Relaxed structures: Pm-3n Mo3Si(100) on P63/m Nb3Se4(10-10)

3 cells of Mo3Si(100) on 2 of Nb3Se4(10-10), with [011] along [0001]; the film is strained by +0.5% and −2.9% in the plane and +0.7% along its normal. The learned potential PET-MAD placed the film on the substrate, for up to three pairs of terminations. DFT then relaxed up to 6 Å on each side of the interface, with the rest of the substrate held and the rest of the film rigid, and the same atoms of each slab alone.

The interface (45 Mo, 24 Nb, 32 Se and 15 Si atoms), relaxed in r2SCAN+rVV10:
116
Lattice="-6.9392 0 0 -3.4696 -10.063 0 0 0 43.2" pbc="T T F"
Se -9.54 -8.203 7.6
Se -6.07 -8.203 7.6
Se -7.804 -5.091 7.923
Se -4.334 -5.091 7.923
Se -4.335 -1.363 8.122
Se -0.865 -1.363 8.122
Nb -6.068 -3.203 8.677
Nb -2.599 -3.203 8.677
Nb -7.805 -8.818 9.39
Nb -4.336 -8.818 9.39
Nb -6.073 -6.487 9.529
Nb -2.603 -6.487 9.529
Nb -4.336 -2.141 10.646
Nb -0.867 -2.141 10.646
Se -6.07 -0.082 10.972
Se -2.601 -0.082 10.972
Se -6.07 -4.046 11.059
Se -2.601 -4.046 11.059
Se -7.807 -7.118 11.346
Se -4.338 -7.118 11.346
Nb -7.807 -9.397 12.948
Nb -4.337 -9.397 12.948
Se -4.337 -1.917 13.352
Se -0.867 -1.917 13.352
Se -9.541 -8.146 14.398
Se -6.072 -8.146 14.398
Nb -6.072 -0.666 14.803
Nb -2.602 -0.666 14.803
Se -6.072 -3.022 16.311
Se -2.602 -3.022 16.311
Se -7.807 -6.136 16.834
Se -4.337 -6.136 16.834
Se -4.337 0 16.78
Se -0.867 0 16.78
Nb -9.541 -8.017 17.192
Nb -6.072 -8.017 17.192
Nb -7.807 -3.652 18.119
Nb -4.337 -3.652 18.119
Nb -6.083 -1.384 18.333
Nb -2.591 -1.392 18.353
Nb -7.781 -7.101 19.267
Nb -4.344 -7.088 19.26
Se -9.539 -8.959 19.631
Se -6.057 -8.981 19.619
Se -6.044 -5.051 19.665
Se -2.61 -5.036 19.727
Se -4.359 -1.995 20.153
Se -0.846 -2.034 20.166
Nb -7.699 -4.45 21.599
Nb -4.428 -4.266 21.683
Se -4.35 -6.869 22.025
Se -7.743 -7.134 22.09
Se -2.52 -3.024 22.947
Se -6.197 -2.934 23.329
Nb -2.506 -5.734 23.395
Nb -6.126 -5.688 23.543
Mo -7.697 -7.711 24.742
Mo -4.164 -4.067 24.678
Mo -0.774 -1.013 24.765
Si -9.466 -9.31 25.804
Mo -3.385 -6.781 25.919
Mo -6.797 -3.459 25.889
Mo -5.114 -8.451 25.982
Si -2.454 -2.586 25.964
Mo -5.033 -1.711 26.032
Mo -3.355 -0.074 25.974
Si -5.923 -5.946 26.091
Mo -8.504 -5.116 26.054
Mo -0.73 -0.913 27.15
Mo -7.71 -7.627 27.155
Mo -4.183 -4.256 27.176
Si -5.944 -9.297 28.38
Mo -3.333 -8.473 28.369
Mo -5.075 -6.796 28.426
Si -2.48 -5.951 28.388
Mo -6.795 -5.103 28.444
Mo -1.593 -3.419 28.415
Si -5.946 -2.604 28.365
Mo -3.328 -1.743 28.405
Mo -5.085 -0.078 28.398
Mo -7.675 -7.625 29.625
Mo -4.195 -4.263 29.625
Mo -0.736 -0.909 29.631
Si -9.407 -9.297 30.848
Mo -5.07 -8.456 30.848
Mo -3.334 -6.782 30.848
Si -5.938 -5.942 30.848
Mo -8.54 -5.101 30.848
Mo -6.803 -3.428 30.848
Si -2.468 -2.588 30.848
Mo -5.07 -1.747 30.848
Mo -3.334 -0.074 30.848
Mo -7.671 -7.62 32.099
Mo -4.202 -4.265 32.099
Mo -0.732 -0.911 32.099
Mo -3.328 -8.457 33.245
Mo -5.075 -6.78 33.245
Mo -6.797 -5.103 33.245
Mo -1.605 -3.425 33.245
Mo -3.328 -1.749 33.245
Mo -5.075 -0.071 33.245
Si -5.934 -9.295 33.255
Si -2.464 -5.94 33.255
Si -5.934 -2.586 33.255
Mo -7.669 -7.62 34.681
Mo -4.199 -4.265 34.681
Mo -0.73 -0.911 34.681
Mo -5.033 -8.443 35.529
Mo -3.365 -6.801 35.526
Mo -8.502 -5.089 35.529
Mo -6.834 -3.447 35.526
Mo -5.033 -1.734 35.529
Mo -3.365 -0.092 35.526
Si -9.404 -9.297 35.642
Si -5.934 -5.942 35.642
Si -2.465 -2.588 35.642

The strained slab of Pm-3n Mo3Si(100) alone (45 Mo and 15 Si atoms), relaxed in r2SCAN+rVV10:
60
Lattice="-6.9392 0 0 -3.4696 -10.063 0 0 0 24" pbc="T T F"
Mo -7.667 -7.633 6.637
Mo -4.181 -4.289 6.635
Mo -0.708 -0.946 6.634
Si -9.39 -9.325 7.589
Si -5.918 -5.968 7.593
Si -2.449 -2.614 7.593
Mo -5.047 -8.484 7.747
Mo -3.321 -6.809 7.747
Mo -8.515 -5.134 7.745
Mo -6.795 -3.453 7.745
Mo -5.043 -1.778 7.744
Mo -3.326 -0.096 7.747
Mo -7.654 -7.646 8.95
Mo -4.185 -4.293 8.947
Mo -0.715 -0.938 8.946
Mo -3.308 -8.485 10.141
Mo -5.061 -6.809 10.141
Mo -6.778 -5.13 10.141
Mo -1.591 -3.454 10.142
Si -5.919 -2.614 10.148
Mo -3.309 -1.776 10.141
Mo -5.06 -0.099 10.141
Si -5.918 -9.325 10.15
Si -2.45 -5.969 10.152
Mo -7.653 -7.647 11.413
Mo -4.185 -4.292 11.413
Mo -0.715 -0.938 11.413
Si -9.39 -9.324 12.606
Mo -5.053 -8.483 12.606
Mo -3.316 -6.81 12.606
Si -5.92 -5.97 12.606
Mo -8.522 -5.129 12.606
Mo -6.786 -3.455 12.606
Si -2.45 -2.615 12.606
Mo -5.053 -1.774 12.606
Mo -3.316 -0.101 12.606
Mo -7.653 -7.647 13.857
Mo -4.184 -4.293 13.857
Mo -0.714 -0.938 13.857
Si -5.916 -9.322 15.013
Mo -3.31 -8.485 15.004
Mo -5.057 -6.807 15.003
Si -2.447 -5.968 15.013
Mo -6.78 -5.13 15.004
Mo -1.587 -3.453 15.003
Si -5.916 -2.614 15.013
Mo -3.31 -1.776 15.004
Mo -5.057 -0.098 15.003
Mo -7.651 -7.647 16.44
Mo -4.181 -4.293 16.44
Mo -0.712 -0.938 16.44
Mo -5.015 -8.47 17.287
Mo -3.347 -6.828 17.285
Mo -8.485 -5.116 17.287
Mo -6.816 -3.474 17.285
Mo -5.015 -1.762 17.287
Mo -3.347 -0.12 17.285
Si -9.386 -9.324 17.4
Si -5.917 -5.97 17.4
Si -2.447 -2.615 17.4

The interface (45 Mo, 24 Nb, 32 Se and 15 Si atoms), relaxed in r2SCAN+rVV10:
116
Lattice="-6.9392 0 0 -3.4696 -10.063 0 0 0 43.2" pbc="T T F"
Se -9.54 -8.203 7.261
Se -6.07 -8.203 7.261
Se -7.804 -5.091 7.585
Se -4.334 -5.091 7.585
Se -4.335 -1.363 7.784
Se -0.865 -1.363 7.784
Nb -6.068 -3.203 8.338
Nb -2.599 -3.203 8.338
Nb -7.805 -8.818 9.052
Nb -4.336 -8.818 9.052
Nb -6.073 -6.487 9.191
Nb -2.603 -6.487 9.191
Nb -4.336 -2.141 10.308
Nb -0.867 -2.141 10.308
Se -6.07 -0.082 10.634
Se -2.601 -0.082 10.634
Se -6.07 -4.046 10.72
Se -2.601 -4.046 10.72
Se -7.807 -7.118 11.008
Se -4.338 -7.118 11.008
Nb -7.807 -9.397 12.609
Nb -4.337 -9.397 12.609
Se -4.337 -1.917 13.014
Se -0.867 -1.917 13.014
Se -9.541 -8.146 14.059
Se -6.072 -8.146 14.059
Nb -6.072 -0.666 14.464
Nb -2.602 -0.666 14.464
Se -6.072 -3.022 15.973
Se -2.602 -3.022 15.973
Se -4.337 0 16.442
Se -0.867 0 16.442
Se -7.807 -6.136 16.495
Se -4.337 -6.136 16.495
Nb -9.541 -8.017 16.854
Nb -6.072 -8.017 16.854
Nb -7.807 -3.652 17.781
Nb -4.337 -3.652 17.781
Nb -6.068 -1.383 17.995
Nb -2.61 -1.373 18.005
Nb -7.85 -7.085 18.923
Nb -4.279 -7.088 18.934
Se -9.532 -8.995 19.27
Se -6.066 -8.931 19.303
Se -2.604 -5.034 19.312
Se -6.057 -5.042 19.364
Se -4.346 -2.011 19.811
Se -0.867 -2.005 19.799
Nb -7.863 -4.346 21.241
Nb -4.248 -4.346 21.283
Se -7.888 -6.972 21.694
Se -4.133 -6.985 21.758
Se -2.576 -2.98 22.69
Se -6.104 -3.189 22.752
Nb -6.025 -5.797 22.881
Nb -2.518 -5.565 23.356
Si -7.641 -7.142 25.066
Mo -3.298 -8.022 25.206
Mo -6.798 -4.594 25.162
Si -4.22 -3.861 25.245
Mo -1.686 -2.97 25.166
Mo -3.367 -1.29 25.203
Si -0.741 -0.439 25.152
Mo -8.553 -9.675 25.256
Mo -5.034 -6.312 25.295
Mo -5.941 -8.831 26.09
Mo -5.954 -2.126 26.111
Mo -2.432 -5.499 26.193
Mo -8.534 -7.989 27.544
Si -7.659 -3.789 27.542
Mo -10.274 -9.674 27.559
Si -4.198 -7.185 27.568
Mo -6.815 -6.319 27.554
Mo -5.063 -4.643 27.599
Mo -3.329 -2.961 27.564
Mo -1.589 -1.28 27.56
Si -4.193 -0.449 27.554
Mo -5.936 -8.834 28.682
Mo -2.464 -5.481 28.712
Mo -5.937 -2.124 28.677
Mo -8.533 -9.671 29.979
Mo -3.329 -7.995 29.979
Si -7.664 -7.157 29.98
Mo -5.063 -6.317 29.979
Mo -6.799 -4.641 29.979
Si -4.194 -3.802 29.98
Mo -1.593 -2.962 29.979
Mo -3.329 -1.287 29.979
Si -0.725 -0.448 29.98
Mo -5.928 -8.835 31.182
Mo -2.458 -5.481 31.182
Mo -5.928 -2.126 31.182
Mo -10.27 -9.672 32.425
Mo -8.528 -7.995 32.425
Si -4.194 -7.154 32.421
Mo -6.801 -6.318 32.425
Mo -5.059 -4.641 32.425
Si -7.664 -3.8 32.421
Mo -3.331 -2.963 32.425
Mo -1.589 -1.287 32.425
Si -4.194 -0.446 32.421
Mo -5.926 -8.834 33.654
Mo -2.456 -5.479 33.654
Mo -5.926 -2.125 33.654
Mo -8.529 -9.683 34.816
Mo -3.318 -7.983 34.815
Mo -5.06 -6.329 34.816
Mo -6.788 -4.629 34.815
Mo -1.59 -2.974 34.816
Mo -3.318 -1.274 34.815
Si -7.659 -7.155 34.979
Si -4.19 -3.8 34.979
Si -0.72 -0.446 34.979
Mo -5.924 -8.84 35.982
Mo -2.454 -5.485 35.982
Mo -5.924 -2.131 35.982

The strained slab of Pm-3n Mo3Si(100) alone (45 Mo and 15 Si atoms), relaxed in r2SCAN+rVV10:
60
Lattice="-6.9392 0 0 -3.4696 -10.063 0 0 0 24" pbc="T T F"
Si -7.64 -7.198 6.541
Si -4.17 -3.845 6.545
Si -0.702 -0.486 6.542
Mo -8.518 -9.704 6.692
Mo -3.294 -8.042 6.688
Mo -5.048 -6.352 6.688
Mo -6.764 -4.692 6.692
Mo -1.575 -2.994 6.692
Mo -3.294 -1.335 6.692
Mo -5.907 -8.876 7.521
Mo -2.434 -5.519 7.521
Mo -5.906 -2.166 7.52
Mo -10.25 -9.718 8.987
Mo -8.501 -8.032 8.987
Si -4.171 -7.197 8.984
Mo -6.78 -6.363 8.988
Mo -5.032 -4.677 8.988
Si -7.64 -3.843 8.987
Mo -3.31 -3.009 8.988
Mo -1.562 -1.322 8.988
Si -4.171 -0.489 8.986
Mo -5.906 -8.874 10.112
Mo -2.436 -5.52 10.112
Mo -5.905 -2.166 10.111
Mo -8.508 -9.712 11.406
Mo -3.304 -8.036 11.406
Si -7.64 -7.197 11.406
Mo -5.038 -6.357 11.406
Mo -6.774 -4.682 11.406
Si -4.17 -3.843 11.406
Mo -1.569 -3.003 11.406
Mo -3.304 -1.328 11.406
Si -0.7 -0.489 11.406
Mo -5.903 -8.876 12.609
Mo -2.434 -5.521 12.609
Mo -5.903 -2.167 12.609
Si -4.169 -7.195 13.847
Si -7.639 -3.841 13.847
Si -4.169 -0.486 13.847
Mo -10.246 -9.713 13.852
Mo -8.504 -8.036 13.852
Mo -6.776 -6.358 13.852
Mo -5.034 -4.682 13.852
Mo -3.306 -3.004 13.852
Mo -1.565 -1.327 13.852
Mo -5.902 -8.874 15.081
Mo -2.432 -5.52 15.081
Mo -5.902 -2.166 15.081
Mo -8.505 -9.724 16.243
Mo -3.294 -8.024 16.242
Mo -5.035 -6.369 16.243
Mo -6.764 -4.67 16.242
Mo -1.566 -3.015 16.243
Mo -3.294 -1.315 16.242
Si -7.635 -7.195 16.405
Si -4.165 -3.841 16.405
Si -0.696 -0.487 16.405
Mo -5.899 -8.88 17.408
Mo -2.43 -5.526 17.408
Mo -5.899 -2.172 17.408

The interface (45 Mo, 24 Nb, 32 Se and 15 Si atoms), relaxed in r2SCAN+rVV10:
116
Lattice="-6.9392 0 0 -3.4696 -10.063 0 0 0 43.2" pbc="T T F"
Nb -7.804 -4.464 7.603
Nb -4.335 -4.464 7.603
Se -7.801 -6.939 7.755
Se -4.332 -6.939 7.755
Se -6.073 -3.061 8.883
Se -2.603 -3.061 8.883
Nb -6.066 -5.701 9.29
Nb -2.596 -5.701 9.29
Se -9.541 -8.035 10.806
Se -6.071 -8.035 10.806
Se -7.804 -5.017 11.283
Se -4.335 -5.017 11.283
Se -4.337 -1.09 11.35
Se -0.868 -1.09 11.35
Nb -6.073 -2.968 11.704
Nb -2.603 -2.968 11.704
Nb -7.805 -8.666 12.615
Nb -4.336 -8.666 12.615
Nb -6.072 -6.411 12.842
Nb -2.602 -6.411 12.842
Nb -4.337 -2.046 13.77
Nb -0.867 -2.046 13.77
Se -6.072 -3.927 14.128
Se -2.602 -3.927 14.128
Se -6.072 0 14.182
Se -2.602 0 14.182
Se -7.807 -7.041 14.651
Se -4.337 -7.041 14.651
Nb -7.807 -9.397 16.159
Nb -4.337 -9.397 16.159
Se -4.337 -1.917 16.564
Se -0.867 -1.917 16.564
Se -9.541 -8.146 17.609
Se -6.072 -8.146 17.609
Nb -6.072 -0.666 18.014
Nb -2.602 -0.666 18.014
Se -6.062 -2.999 19.55
Se -2.611 -3.012 19.586
Se -4.327 -10.053 20.008
Se -7.825 -10.006 19.966
Se -7.794 -6.079 19.995
Se -4.362 -6.072 19.977
Nb -9.546 -7.973 20.343
Nb -6.069 -7.967 20.371
Nb -7.736 -3.642 21.36
Nb -4.396 -3.649 21.386
Nb -5.976 -1.326 21.536
Nb -2.703 -1.304 21.516
Nb -4.405 -6.982 22.417
Nb -7.765 -6.946 22.437
Se -6.109 -8.919 22.828
Se -2.615 -5.049 22.784
Se -9.54 -8.742 22.913
Se -6.123 -4.931 23.166
Se -0.901 -1.855 23.25
Se -4.291 -2.026 23.492
Mo -6.03 -0.511 24.732
Mo -5.928 -7.107 24.764
Mo -2.383 -3.591 24.796
Mo -3.28 -7.94 25.706
Mo -6.725 -4.613 25.836
Si -7.656 -8.784 25.937
Si -4.117 -5.431 25.919
Mo -8.513 -6.269 25.999
Mo -5.015 -2.919 26.015
Si -7.614 -2.083 26.043
Mo -3.27 -1.187 26.004
Mo -5.054 -9.608 26.057
Mo -5.883 -7.1 27.178
Mo -2.394 -3.759 27.198
Mo -5.906 -0.37 27.18
Mo -6.77 -9.611 28.424
Si -4.14 -8.762 28.366
Mo -8.501 -7.936 28.379
Mo -3.297 -6.271 28.381
Si -7.61 -5.425 28.378
Mo -5.024 -4.588 28.383
Mo -6.765 -2.915 28.413
Si -4.16 -2.069 28.384
Mo -1.56 -1.225 28.427
Mo -5.892 -7.105 29.628
Mo -2.426 -3.754 29.645
Mo -5.897 -0.393 29.634
Mo -5.026 -9.622 30.847
Si -7.629 -8.782 30.847
Mo -3.292 -7.941 30.847
Mo -8.495 -6.267 30.847
Si -4.16 -5.427 30.847
Mo -6.762 -4.586 30.847
Mo -5.026 -2.913 30.847
Si -7.629 -2.073 30.847
Mo -3.292 -1.232 30.847
Mo -5.893 -7.105 32.098
Mo -2.424 -3.75 32.098
Mo -5.893 -0.396 32.098
Mo -6.766 -9.619 33.244
Mo -8.489 -7.942 33.245
Mo -3.297 -6.265 33.244
Mo -5.019 -4.588 33.245
Mo -6.766 -2.91 33.244
Mo -1.55 -1.234 33.245
Si -4.156 -8.78 33.254
Si -7.626 -5.425 33.254
Si -4.156 -2.071 33.254
Mo -5.891 -7.105 34.681
Mo -2.421 -3.75 34.681
Mo -5.891 -0.396 34.681
Mo -5.056 -9.64 35.526
Mo -3.255 -7.928 35.528
Mo -8.526 -6.286 35.526
Mo -6.724 -4.574 35.528
Mo -5.056 -2.932 35.526
Mo -3.255 -1.219 35.528
Si -7.626 -8.782 35.641
Si -4.156 -5.427 35.641
Si -7.626 -2.073 35.641
